Relaxed point defects in BC18OF15 (P-1)

Each is one defect in a periodic cell, named by the atoms that it adds and removes. Nearby atoms may have rearranged, and its site needn't be the most stable one. Unless it was free, the lattice is the bulk crystal's, which may come from another functional.

One O vacancy (B4C72F60O3, charge -1, atomic moments summing to 0.5 μB), loosely relaxed in r2SCAN+rVV10:
139
Lattice="-6.2894 -8.403 0.0253 -6.4402 8.2975 0.1562 -3.0495 1.7008 -15.154" pbc="T T T"
F -11.354 0.761 -14.899
F -5.048 3.714 -14.47
F -11.641 3.522 -14.42
F -9.405 4.913 -14.073
F -11.719 6.389 -14.065
C -7.131 2.729 -13.98
C -13.731 2.636 -13.824
F -9.286 -3.247 -13.669
F -9.222 1.815 -13.56
C -5.922 3.255 -13.558
F -11.511 -1.655 -13.463
C -12.488 3.13 -13.466
F -3.098 1.919 -13.444
C -9.546 5.956 -13.243
C -10.715 6.703 -13.229
C -8.049 2.274 -13.06
C -9.293 -2.18 -12.853
C -14.613 2.229 -12.847
C -10.41 -1.367 -12.742
F -5.516 0.229 -12.571
C -4.4 -0.509 -12.532
F -7.402 5.557 -12.354
C -8.517 6.293 -12.382
F -7.092 -2.692 -12.153
C -5.664 3.303 -12.196
C -8.172 -1.886 -12.099
C -12.149 3.216 -12.126
C -10.352 -0.239 -11.93
F -11.445 0.561 -11.949
F -10.95 3.706 -11.775
C -7.842 2.286 -11.678
F -4.484 3.8 -11.749
C -7.871 -6.022 -11.641
C -8.649 7.376 -11.533
C -9.8 8.154 -11.525
C -8.184 -0.773 -11.288
C -6.611 2.833 -11.303
C -9.226 0.141 -11.212
C -13.052 2.789 -11.17
O -3.491 0.89 -10.816
B -8.843 1.601 -10.685
F -7.652 7.677 -10.681
B -8.882 -6.497 -10.563
F -7.067 -0.546 -10.563
F -6.267 2.87 -9.993
F -8.78 4.454 -10.043
F -8.793 -3.639 -9.924
F -12.665 2.855 -9.883
F -5.664 5.717 -9.487
F -5.403 -2.813 -9.355
C -9.147 2.204 -9.31
F -11.968 0.039 -9.228
C -9.039 -5.864 -9.143
F -5.227 -0.106 -9.071
C -9.123 3.589 -9.053
C -9.091 -4.491 -8.921
C -6.023 6.289 -8.333
C -5.82 -2.23 -8.226
C -12.304 -0.731 -8.186
F -9.42 0.093 -8.245
C -9.48 1.448 -8.173
C -5.746 -0.851 -8.093
F -2.867 0.415 -8.119
C -3.022 1.753 -8.05
C -9.447 4.157 -7.839
C -9.458 -3.928 -7.711
F -9.428 5.503 -7.682
F -9.512 -2.592 -7.562
F -6.385 4.16 -7.353
F -6.369 -4.339 -7.287
C -6.318 -2.998 -7.181
C -6.383 5.501 -7.247
C -12.643 -0.163 -6.971
C -6.197 -0.261 -6.928
F -6.185 1.087 -6.897
F -12.689 1.185 -6.925
C -9.809 1.982 -6.944
C -3.415 2.268 -6.827
C -9.81 3.36 -6.76
C -9.791 -4.759 -6.65
C -6.717 6.113 -6.052
C -6.733 -2.365 -6.023
F -10.116 1.177 -5.907
C -6.691 7.494 -5.866
C -6.673 -0.986 -5.832
F -3.72 1.453 -5.808
F -10.177 3.907 -5.582
F -3.911 4.165 -5.51
F -3.101 -1.257 -5.284
F -7.182 -3.161 -5.023
F -9.539 -1.363 -5.024
F -7.054 5.299 -5.025
B -6.89 -0.289 -4.46
B -6.912 8.175 -4.483
F -8.168 -6.011 -4.359
F -8.323 2.146 -4.301
O -5.983 0.735 -4.24
O -12.313 0.801 -4.2
C -2.784 -1.121 -3.982
C -9.197 -1.219 -3.731
C -1.546 -0.583 -3.607
C -6.034 -6.474 -3.483
C -7.209 -5.733 -3.461
F -4.895 -2.088 -3.466
C -7.938 -0.716 -3.387
C -6.159 1.805 -3.434
C -7.356 2.513 -3.443
F -11.335 -2.088 -3.181
C -3.729 -1.542 -3.063
C -10.141 -1.591 -2.791
F -8.706 4.272 -2.65
C -7.401 -4.699 -2.566
F -8.546 -4 -2.595
F -3.937 1.632 -2.646
C -5.12 2.267 -2.629
C -7.543 3.602 -2.613
F -10.292 1.535 -2.463
C -11.452 2.211 -2.463
C -1.319 -0.526 -2.23
C -7.685 -0.634 -2.015
C -5.31 3.353 -1.787
C -6.526 4.022 -1.772
C -5.191 -5.052 -1.709
C -6.396 -4.364 -1.673
C -3.457 -1.447 -1.706
F -6.479 -0.215 -1.576
F -6.566 8.189 -1.6
C -9.843 -1.49 -1.441
C -2.241 -0.935 -1.288
C -8.602 -1.009 -1.05
F -4.33 3.75 -0.963
F -6.714 5.079 -0.965
F -4.213 -4.741 -0.844
F -6.594 -3.365 -0.8
F -4.337 -1.88 -0.804
F -10.721 -1.873 -0.511
F -4.353 0.986 -0.148
F -1.953 -0.878 0.019
F -11.023 0.871 0.033

One F vacancy (B4C72F59O4, charge +1), loosely relaxed in r2SCAN+rVV10:
139
Lattice="-6.2894 -8.403 0.0253 -6.4402 8.2975 0.1562 -3.0495 1.7008 -15.154" pbc="T T T"
F -4.923 0.736 -15.115
F -12.973 2.443 -14.935
F -5.034 3.348 -14.401
F -8.638 8.981 -14.432
F -11.429 -2.306 -13.953
F -5.355 -1.657 -13.913
C -7.212 2.585 -13.922
F -9.705 4.965 -13.922
F -9.036 -3.659 -13.782
C -13.381 2.228 -13.687
C -5.971 3.043 -13.502
C -14.38 1.292 -13.422
F -9.371 1.855 -13.45
C -9.588 6.043 -13.195
C -9.25 -2.548 -13.062
C -10.457 -1.866 -13.141
C -10.694 6.917 -13.077
C -8.168 2.249 -12.981
F -11.745 3.728 -12.895
C -12.767 2.906 -12.64
F -7.418 5.348 -12.61
F -11.83 -0.067 -12.49
C -8.389 6.24 -12.501
C -10.654 -0.717 -12.391
C -4.145 -0.299 -12.417
F -5.163 0.51 -12.256
C -8.256 -2.071 -12.224
F -7.093 -2.733 -12.104
C -14.783 1.117 -12.125
C -5.714 3.175 -12.144
F -4.498 3.584 -11.731
C -9.658 -0.209 -11.564
C -7.951 2.353 -11.605
C -8.324 7.253 -11.595
C -8.466 -0.92 -11.489
C -9.324 8.368 -11.54
C -13.219 2.741 -11.335
C -6.696 2.842 -11.228
C -14.256 1.872 -11.067
O -9.881 0.876 -10.785
F -7.329 7.323 -10.759
F -7.501 -0.488 -10.657
B -9.023 1.925 -10.556
O -3.129 0.47 -10.368
F -12.613 3.429 -10.364
F -8.916 4.816 -10.124
B -8.696 -6.777 -10.015
F -6.39 2.982 -9.927
F -8.622 -3.891 -9.818
F -5.444 -2.287 -9.645
F -5.584 5.708 -9.455
F -5.561 0.419 -9.294
F -11.947 0.038 -9.214
C -9.249 2.649 -9.197
C -9.201 4.032 -9.048
C -8.996 -5.986 -8.74
C -8.981 -4.589 -8.721
C -5.861 -1.78 -8.476
C -5.907 -0.406 -8.297
C -5.957 6.285 -8.303
C -12.256 -0.735 -8.16
F -9.536 0.58 -8.054
C -9.551 1.927 -8.04
C -9.463 4.678 -7.855
F -9.426 6.021 -7.78
F -6.205 -3.959 -7.614
C -9.362 -3.857 -7.609
F -9.363 -2.513 -7.645
C -3.121 1.785 -7.597
F -3.147 0.441 -7.543
C -6.233 -2.623 -7.438
F -6.334 4.161 -7.324
C -6.323 5.502 -7.215
C -6.287 0.105 -7.072
F -6.329 1.449 -6.965
C -12.575 -0.158 -6.944
F -12.594 1.191 -6.898
C -9.833 2.536 -6.829
C -9.793 3.92 -6.735
C -9.754 -4.53 -6.46
C -3.49 2.484 -6.467
C -6.621 -2.075 -6.225
C -6.632 -0.702 -5.99
C -6.658 6.116 -6.019
F -10.162 1.799 -5.765
C -6.613 7.496 -5.842
F -10.1 4.52 -5.582
F -10.131 -3.85 -5.375
F -3.881 1.84 -5.369
F -3.034 -1.035 -5.275
F -6.975 -2.939 -5.248
F -9.527 -1.029 -5.19
F -7.006 5.309 -4.994
B -6.86 -0.068 -4.585
F -7.924 -5.99 -4.404
B -13.081 -0.222 -4.426
O -6.005 0.968 -4.309
O -12.137 0.747 -4.171
F -8.29 2.465 -4.216
C -2.71 -0.995 -3.972
C -9.129 -1.086 -3.907
C -1.451 -0.529 -3.579
C -6.985 -5.735 -3.479
F -4.85 -1.911 -3.502
C -7.876 -0.592 -3.54
F -11.204 -2.121 -3.353
C -6.145 1.949 -3.395
C -12.276 1.778 -3.301
C -7.306 2.711 -3.341
C -3.668 -1.432 -3.073
C -10.001 -1.635 -2.986
C -7.178 -4.707 -2.58
F -8.316 -3.999 -2.62
F -3.959 1.58 -2.573
C -5.101 2.278 -2.532
F -10.139 1.401 -2.364
C -11.272 2.118 -2.396
C -7.45 3.741 -2.431
F -8.575 4.467 -2.421
C -7.548 -0.669 -2.187
C -1.215 -0.529 -2.204
F -6.345 -0.242 -1.751
C -9.612 -1.718 -1.659
C -3.381 -1.415 -1.717
C -5.01 -5.145 -1.643
C -6.194 -4.411 -1.648
C -5.245 3.287 -1.592
C -6.417 4.034 -1.556
F -12.737 -0.261 -1.549
C -2.15 -0.952 -1.281
C -8.39 -1.222 -1.245
F -6.392 -3.427 -0.759
F -10.398 -2.326 -0.773
F -4.256 -1.886 -0.828
F -4.057 -4.865 -0.739
F -4.271 3.504 -0.693
F -6.563 5.047 -0.675
F -4.427 0.784 -0.075
F -8.037 -1.305 0.047

One F vacancy (B4C72F59O4, charge -1), loosely relaxed in r2SCAN+rVV10:
139
Lattice="-6.2894 -8.403 0.0253 -6.4402 8.2975 0.1562 -3.0495 1.7008 -15.154" pbc="T T T"
F -4.876 0.738 -15.088
F -11.279 0.696 -14.987
F -5.163 3.503 -14.356
F -11.559 3.453 -14.242
F -9.2 -3.459 -14.12
F -11.573 -2.081 -14.096
F -9.254 4.915 -13.987
F -11.597 6.335 -13.968
C -7.273 2.607 -13.845
C -13.666 2.565 -13.691
F -9.4 1.805 -13.353
C -6.037 3.082 -13.44
C -9.379 -2.423 -13.284
C -10.584 -1.736 -13.255
F -3.051 1.889 -13.336
C -12.416 3.021 -13.312
C -9.418 5.95 -13.146
C -10.611 6.659 -13.116
C -8.191 2.198 -12.898
C -14.557 2.157 -12.714
F -7.205 -2.731 -12.418
C -8.357 -2.046 -12.432
C -10.756 -0.671 -12.383
C -4.33 -0.582 -12.387
F -11.922 -0.003 -12.388
F -5.481 0.11 -12.404
F -7.257 5.61 -12.261
C -8.401 6.314 -12.281
C -5.729 3.135 -12.088
C -12.082 3.047 -11.967
F -4.542 3.634 -11.697
C -8.539 -0.987 -11.562
F -10.873 3.523 -11.595
C -9.722 -0.26 -11.546
C -7.925 2.226 -11.53
C -14.268 2.16 -11.352
C -8.571 7.362 -11.395
C -9.747 8.103 -11.367
C -6.663 2.702 -11.162
C -12.99 2.615 -11.015
F -7.57 -0.671 -10.692
O -9.881 0.78 -10.69
O -3.47 0.822 -10.651
B -8.992 1.805 -10.469
F -7.6 7.649 -10.514
B -8.891 -6.52 -10.406
F -8.527 -3.68 -10.203
F -8.822 4.692 -10.018
F -6.315 2.743 -9.866
F -12.598 2.642 -9.729
F -5.603 -2.841 -9.465
F -5.703 5.428 -9.392
F -5.593 -0.131 -9.293
F -11.809 -0.277 -9.193
C -9.104 -5.723 -9.112
C -8.976 -4.328 -9.072
C -9.193 2.532 -9.102
C -9.155 3.916 -8.962
C -5.961 -2.245 -8.317
C -5.95 -0.861 -8.23
C -6.008 6.038 -8.241
F -9.213 -2.206 -8.11
C -12.207 -0.985 -8.129
C -9.327 -3.594 -7.959
F -9.513 0.484 -7.943
C -9.527 1.827 -7.945
C -3.283 2.124 -7.934
F -3.383 0.76 -7.835
C -9.47 4.569 -7.782
F -9.45 5.913 -7.721
F -6.296 -4.344 -7.274
C -6.314 -3.002 -7.209
F -6.51 3.971 -7.2
C -6.404 5.307 -7.13
C -6.29 -0.25 -7.038
F -12.488 0.996 -6.95
F -6.327 1.094 -7.027
C -12.526 -0.352 -6.943
C -9.788 -4.119 -6.784
C -3.598 2.916 -6.845
C -9.848 2.438 -6.746
C -9.818 3.822 -6.666
C -6.645 -2.354 -6.031
C -6.713 5.979 -5.962
C -6.623 -0.969 -5.889
C -6.627 7.362 -5.819
F -10.207 1.712 -5.682
F -4.074 2.239 -5.733
F -10.145 4.424 -5.514
F -3.104 -1.11 -5.223
F -9.505 -1.19 -5.115
F -6.942 -3.128 -4.966
F -7.09 5.223 -4.904
B -6.815 -0.248 -4.523
B -6.843 8.095 -4.466
F -8.134 -6.158 -4.398
O -5.908 0.764 -4.299
F -8.199 2.249 -4.337
O -12.244 0.718 -4.21
C -2.748 -1.07 -3.928
C -9.15 -1.144 -3.824
C -1.48 -0.613 -3.563
C -5.985 -6.535 -3.522
C -7.176 -5.817 -3.528
C -7.886 -0.663 -3.462
C -6.061 1.81 -3.455
C -7.234 2.554 -3.453
F -4.883 -1.967 -3.391
F -11.273 -2.068 -3.271
C -3.684 -1.489 -2.998
C -10.079 -1.572 -2.89
C -7.371 -4.742 -2.679
F -8.522 -4.057 -2.713
F -3.875 1.537 -2.589
C -5.032 2.215 -2.61
C -7.417 3.619 -2.593
F -8.561 4.322 -2.631
F -10.236 1.522 -2.495
C -11.403 2.188 -2.522
C -1.216 -0.589 -2.194
C -7.622 -0.629 -2.093
C -5.143 -5.032 -1.825
C -6.353 -4.352 -1.825
C -5.204 3.285 -1.743
C -6.402 3.985 -1.727
C -3.376 -1.444 -1.647
F -12.733 -0.312 -1.558
F -6.412 -0.234 -1.641
C -9.772 -1.514 -1.539
C -2.134 -0.987 -1.241
C -8.536 -1.035 -1.14
F -4.164 -4.667 -0.982
F -6.544 -3.304 -1.005
F -4.219 3.625 -0.895
F -6.583 5.022 -0.892
F -4.258 -1.856 -0.733
F -10.641 -1.934 -0.616
F -4.528 0.882 0.002
F -10.953 0.856 0.161

One interstitial B atom (B5C72F60O4, charge +1), loosely relaxed in r2SCAN+rVV10:
141
Lattice="-6.2894 -8.403 0.0253 -6.4402 8.2975 0.1562 -3.0495 1.7008 -15.154" pbc="T T T"
F -11.127 0.523 -14.953
F -7.276 2.428 -15.04
F -9.487 4.639 -14.478
F -11.624 3.445 -14.381
F -11.822 6.099 -14.179
F -4.813 3.139 -14.126
F -11.34 -2.253 -13.968
C -13.594 2.249 -14.044
F -8.954 -3.604 -13.805
F -9.202 9.32 -13.775
C -7.028 2.435 -13.725
C -9.589 5.599 -13.552
C -12.479 2.902 -13.536
C -10.77 6.313 -13.379
F -9.243 1.837 -13.303
C -5.774 2.809 -13.262
C -14.469 1.577 -13.212
C -10.393 -1.84 -13.119
C -9.187 -2.527 -13.038
F -7.353 5.183 -12.914
C -8.021 2.138 -12.809
C -8.486 5.874 -12.763
C -4.409 -1.016 -12.545
F -5.529 -0.292 -12.406
F -11.768 -0.052 -12.424
C -10.606 -0.719 -12.328
C -12.283 3.024 -12.155
C -8.22 -2.101 -12.142
F -7.072 -2.792 -12.011
C -5.541 2.888 -11.897
C -14.305 1.647 -11.829
C -8.569 6.85 -11.797
F -11.261 3.715 -11.65
C -9.743 7.56 -11.599
C -9.625 -0.262 -11.454
C -8.445 -0.989 -11.351
C -7.83 2.197 -11.426
C -13.251 2.427 -11.402
F -4.319 3.267 -11.449
C -6.558 2.595 -11.006
F -7.509 7.105 -11.012
O -3.316 0.226 -10.784
B -2.394 1.21 -10.81
O -9.853 0.814 -10.657
F -7.529 -0.625 -10.437
B -8.965 1.838 -10.414
F -13.298 2.71 -9.961
F -8.678 4.714 -10.018
F -6.278 2.695 -9.693
B -8.221 -6.179 -9.547
F -5.69 5.666 -9.517
F -8.188 -3.314 -9.421
F -5.378 -2.626 -9.441
F -12.238 0.005 -9.349
F -5.396 0.095 -9.178
C -9.227 2.604 -9.081
C -9.087 3.984 -8.956
C -8.768 -5.376 -8.427
C -8.763 -3.978 -8.404
C -6.095 6.252 -8.382
C -5.773 -2.06 -8.291
C -12.481 -0.768 -8.273
C -5.783 -0.68 -8.16
F -9.799 0.604 -7.921
C -9.659 1.944 -7.928
C -9.379 4.681 -7.796
F -9.303 6.026 -7.766
F -6.169 -4.199 -7.354
C -9.35 -3.251 -7.392
F -9.374 -1.918 -7.434
F -3.21 1.03 -7.418
C -3.159 2.368 -7.419
F -6.338 4.145 -7.328
C -6.404 5.489 -7.264
C -6.178 -2.853 -7.227
C -12.814 -0.187 -7.063
F -12.9 1.167 -7.061
C -6.187 -0.122 -6.96
F -6.206 1.225 -6.905
C -9.931 2.596 -6.739
C -9.784 3.974 -6.67
C -3.714 3.061 -6.371
C -9.922 -3.954 -6.333
C -6.762 6.113 -6.079
C -6.592 -2.254 -6.049
C -6.584 -0.876 -5.857
C -6.8 7.495 -5.93
F -10.376 1.924 -5.675
F -10.085 4.613 -5.536
F -4.318 2.446 -5.367
F -10.446 -3.313 -5.297
F -3.231 -0.976 -5.304
F -6.998 -3.077 -5.056
F -9.547 -0.843 -5.022
F -7.04 5.313 -5.03
B -6.786 -0.196 -4.465
B -6.986 8.196 -4.538
F -8.223 -6.02 -4.4
F -8.144 2.248 -4.382
O -12.372 0.806 -4.321
O -5.854 0.778 -4.214
C -2.865 -1.01 -4.006
C -9.142 -0.984 -3.746
C -6.065 -6.479 -3.585
C -1.603 -0.537 -3.634
C -7.238 -5.74 -3.524
F -4.97 -1.998 -3.5
C -7.212 2.587 -3.471
C -7.846 -0.604 -3.403
C -6.049 1.832 -3.385
F -11.291 -1.845 -3.2
C -3.781 -1.504 -3.096
C -10.055 -1.463 -2.823
F -8.543 4.402 -2.768
F -10.293 1.527 -2.65
C -7.4 3.704 -2.679
C -7.405 -4.708 -2.623
F -8.546 -4.002 -2.626
C -11.456 2.193 -2.596
F -3.888 1.573 -2.46
C -5.04 2.259 -2.529
C -1.33 -0.565 -2.262
C -7.529 -0.675 -2.048
C -5.174 -5.085 -1.826
C -6.374 -4.39 -1.752
C -6.398 4.106 -1.814
C -3.459 -1.525 -1.748
C -5.214 3.383 -1.741
F -6.303 -0.319 -1.615
F -6.574 8.142 -1.637
C -9.681 -1.547 -1.49
C -2.229 -1.049 -1.331
C -8.419 -1.132 -1.098
F -4.172 -4.795 -0.983
F -6.601 5.158 -1.002
F -6.539 -3.407 -0.855
F -4.27 3.726 -0.852
F -4.308 -2.017 -0.848
F -10.535 -2.001 -0.569
F -10.756 0.601 -0.202
F -1.925 -1.106 -0.025

One interstitial B atom (B5C72F60O4, charge -1), loosely relaxed in r2SCAN+rVV10:
141
Lattice="-6.2894 -8.403 0.0253 -6.4402 8.2975 0.1562 -3.0495 1.7008 -15.154" pbc="T T T"
F -11.256 0.802 -15.023
F -4.948 0.792 -15.03
F -11.522 3.583 -14.412
F -9.294 -3.282 -14.296
F -5.255 3.648 -14.324
F -11.629 -1.864 -14.238
F -9.107 4.975 -13.977
C -13.687 2.828 -13.876
F -11.453 6.393 -13.856
C -7.327 2.667 -13.838
F -9.422 -6.237 -13.611
C -12.427 3.256 -13.467
C -9.46 -2.288 -13.409
C -10.652 -1.58 -13.363
F -9.458 1.866 -13.369
C -6.095 3.136 -13.421
C -8.225 -5.826 -13.118
C -9.238 6.009 -13.12
C -10.429 6.716 -13.042
C -8.244 2.225 -12.906
F -7.291 -2.651 -12.547
C -8.437 -1.965 -12.534
F -11.953 0.162 -12.452
C -10.817 -0.552 -12.446
C -4.112 -0.53 -12.305
F -5.276 0.151 -12.278
F -7.054 5.646 -12.285
C -8.197 6.364 -12.284
C -5.766 3.109 -12.074
C -12.135 3.263 -12.113
C -7.95 -5.8 -11.765
F -10.875 3.619 -11.731
F -4.587 3.601 -11.668
C -8.614 -0.948 -11.616
C -9.789 -0.211 -11.572
C -7.969 2.193 -11.54
C -8.336 7.401 -11.381
C -9.504 8.162 -11.3
C -6.691 2.615 -11.17
C -13.07 2.831 -11.197
F -7.641 -0.684 -10.728
O -9.939 0.791 -10.668
O -3.226 0.869 -10.61
B -9.04 1.807 -10.473
F -7.325 7.626 -10.515
B -8.527 -6.435 -10.377
F -8.695 -3.394 -10.094
F -8.876 4.708 -10.085
B -13.227 1.954 -9.932
F -6.327 2.532 -9.877
F -5.696 -2.962 -9.448
F -5.529 -0.249 -9.352
C -9.116 -5.546 -9.172
F -12.239 1.515 -9.152
C -9.218 2.568 -9.113
F -5.826 4.921 -9.11
C -9.066 -4.165 -9.035
F -11.483 -0.906 -9.041
C -9.198 3.956 -9.013
C -5.998 -2.313 -8.319
C -5.915 -0.928 -8.27
C -12.083 -1.419 -7.969
F -3.241 0.839 -7.972
C -3.233 2.195 -8.032
C -6.087 5.629 -8.01
C -9.368 -3.482 -7.865
F -9.473 0.547 -7.899
C -9.526 1.89 -7.934
C -9.521 4.643 -7.852
F -9.285 -2.132 -7.817
F -9.503 5.99 -7.82
F -6.413 -4.366 -7.208
C -6.368 -3.02 -7.183
C -6.217 -0.277 -7.085
F -6.193 1.068 -7.112
F -12.127 0.635 -6.851
C -3.607 2.834 -6.865
F -6.796 3.686 -6.856
C -6.616 5.019 -6.883
C -9.799 -4.19 -6.755
C -12.378 -0.677 -6.835
C -9.862 2.534 -6.757
C -9.866 3.919 -6.721
C -6.657 -2.325 -6.022
C -6.577 -0.939 -5.909
F -4.056 2.142 -5.802
C -6.903 5.797 -5.779
F -10.191 1.847 -5.656
C -6.653 7.164 -5.711
F -10.14 -3.566 -5.606
F -10.2 4.547 -5.582
F -3.154 -1.102 -5.164
F -9.484 -1.034 -5.151
F -7.005 -3.065 -4.944
F -7.415 5.155 -4.706
B -6.773 -0.185 -4.553
F -8.157 -6.249 -4.513
B -6.868 8.006 -4.418
O -5.87 0.83 -4.33
F -8.198 2.265 -4.269
O -12.262 0.635 -4.217
C -2.799 -1.066 -3.865
C -9.123 -1.036 -3.856
C -6.021 -6.577 -3.585
C -7.218 -5.871 -3.63
C -7.853 -0.581 -3.493
C -1.525 -0.624 -3.507
C -6.026 1.857 -3.454
C -7.219 2.565 -3.399
F -11.241 -1.98 -3.309
F -4.942 -1.942 -3.335
F -8.599 -4.094 -2.915
C -10.048 -1.477 -2.925
C -3.741 -1.472 -2.937
C -7.441 -4.768 -2.828
F -10.266 1.572 -2.565
F -3.813 1.607 -2.642
C -11.448 2.206 -2.607
C -4.982 2.269 -2.631
C -7.399 3.607 -2.509
F -8.556 4.283 -2.497
C -7.59 -0.55 -2.124
C -1.267 -0.578 -2.138
C -5.214 -4.983 -1.956
C -6.436 -4.325 -1.986
C -5.145 3.332 -1.753
F -6.376 -0.179 -1.667
C -6.359 4.002 -1.688
C -9.745 -1.42 -1.573
C -3.437 -1.412 -1.585
F -6.494 8.108 -1.538
F -6.638 -3.243 -1.219
C -2.192 -0.956 -1.181
C -8.511 -0.939 -1.171
F -4.252 -4.558 -1.128
F -4.138 3.694 -0.947
F -6.529 5.045 -0.864
F -10.621 -1.833 -0.659
F -4.324 -1.797 -0.666
F -4.587 1.002 0.007
F -10.891 1.063 -0.046

One interstitial C atom (B4C73F60O4, charge +2), loosely relaxed in r2SCAN+rVV10:
141
Lattice="-6.2894 -8.403 0.0253 -6.4402 8.2975 0.1562 -3.0495 1.7008 -15.154" pbc="T T T"
F -11.136 0.449 -14.94
F -11.383 3.265 -14.52
F -4.943 3.361 -14.26
F -9.321 4.658 -14.193
F -11.721 5.991 -14.209
F -11.35 -2.281 -13.954
C -13.48 2.366 -14.035
F -8.949 -3.602 -13.917
F -2.839 1.556 -13.751
C -7.082 2.501 -13.789
C -12.25 2.852 -13.607
C -5.849 2.972 -13.367
C -9.52 5.702 -13.394
C -10.745 6.371 -13.383
F -9.215 1.707 -13.328
C -9.157 -2.549 -13.119
C -10.377 -1.879 -13.131
C -14.385 1.893 -13.115
C -8.026 2.117 -12.849
C -4.486 -0.84 -12.705
F -5.643 -0.175 -12.704
C -8.479 6.102 -12.559
F -7.344 5.404 -12.514
C -8.152 -2.131 -12.255
C -10.577 -0.786 -12.304
F -11.749 -0.141 -12.336
F -7.003 -2.821 -12.183
C -11.962 2.919 -12.247
C -5.586 3.059 -12.006
F -10.803 3.461 -11.833
C -8.658 7.199 -11.753
C -9.859 7.921 -11.767
C -14.118 1.913 -11.742
F -4.408 3.558 -11.583
C -9.556 -0.327 -11.468
C -7.806 2.182 -11.471
C -8.354 -1.035 -11.439
C -12.899 2.473 -11.335
O -3.565 0.733 -11.189
C -6.552 2.661 -11.09
B -2.491 1.594 -10.932
F -7.699 7.552 -10.888
O -9.767 0.73 -10.656
F -7.402 -0.668 -10.563
B -8.909 1.786 -10.436
F -8.745 4.688 -10.054
F -12.631 2.608 -10.025
F -6.226 2.742 -9.787
F -8.913 -3.387 -9.652
C -8.89 -6.156 -9.596
F -5.566 -2.725 -9.47
F -5.806 5.669 -9.533
F -12.131 -0.014 -9.297
F -5.218 -0.037 -9.133
C -9.186 2.555 -9.107
C -9.136 3.944 -8.997
C -9.148 -5.451 -8.5
C -9.256 -4.016 -8.54
C -6.171 6.251 -8.382
C -5.908 -2.14 -8.318
C -12.464 -0.768 -8.244
C -5.74 -0.773 -8.143
C -9.592 1.884 -7.952
F -9.63 0.539 -7.929
C -9.495 4.629 -7.845
F -9.466 5.976 -7.813
F -9.641 -1.967 -7.451
F -6.56 -4.231 -7.422
C -9.615 -3.294 -7.436
F -6.455 4.134 -7.358
C -6.42 -2.897 -7.272
C -3.17 2.281 -7.291
C -6.495 5.481 -7.271
F -3.075 0.968 -7.221
C -12.767 -0.187 -7.024
F -12.783 1.162 -6.977
C -6.088 -0.189 -6.938
F -5.94 1.15 -6.855
C -9.937 2.53 -6.776
C -9.895 3.917 -6.722
C -9.999 -4.006 -6.288
C -3.686 3 -6.249
C -6.762 -2.274 -6.083
C -6.812 6.101 -6.073
C -6.592 -0.91 -5.853
C -6.783 7.482 -5.902
F -10.331 1.837 -5.705
F -10.255 4.545 -5.597
F -3.189 -1.083 -5.253
F -10.431 -3.36 -5.23
F -4.164 2.419 -5.165
F -7.264 -3.07 -5.109
F -9.543 -0.907 -5.018
F -7.107 5.294 -5.03
B -6.788 -0.247 -4.453
B -6.946 8.161 -4.504
F -8.139 -6.084 -4.359
F -8.127 2.214 -4.349
O -12.302 0.749 -4.249
O -5.852 0.728 -4.17
C -2.817 -1.065 -3.96
C -9.145 -1.032 -3.739
C -1.559 -0.569 -3.594
C -5.978 -6.518 -3.547
C -7.158 -5.782 -3.492
F -4.916 -2.049 -3.432
C -7.847 -0.66 -3.389
C -7.214 2.534 -3.422
C -6.045 1.77 -3.342
F -11.3 -1.873 -3.192
C -3.733 -1.542 -3.033
C -10.064 -1.495 -2.812
F -8.536 4.347 -2.699
C -7.327 -4.744 -2.602
F -8.471 -4.05 -2.588
F -10.191 1.52 -2.639
C -11.354 2.177 -2.577
C -7.41 3.631 -2.608
C -5.031 2.189 -2.479
F -3.874 1.518 -2.447
C -1.279 -0.563 -2.227
C -7.533 -0.733 -2.031
C -5.068 -5.091 -1.819
C -6.282 -4.41 -1.745
C -3.408 -1.525 -1.685
C -5.21 3.292 -1.665
C -6.409 4.007 -1.722
F -6.305 -0.397 -1.593
F -12.82 -0.236 -1.585
C -9.703 -1.57 -1.473
C -2.178 -1.029 -1.284
C -8.433 -1.181 -1.079
F -4.065 -4.775 -0.994
F -6.45 -3.421 -0.864
F -6.6 5.059 -0.919
F -4.246 -1.994 -0.766
F -4.256 3.66 -0.805
F -10.571 -2 -0.557
F -10.73 0.7 -0.18
F -1.862 -1.033 0.017
F -4.31 0.751 0.058
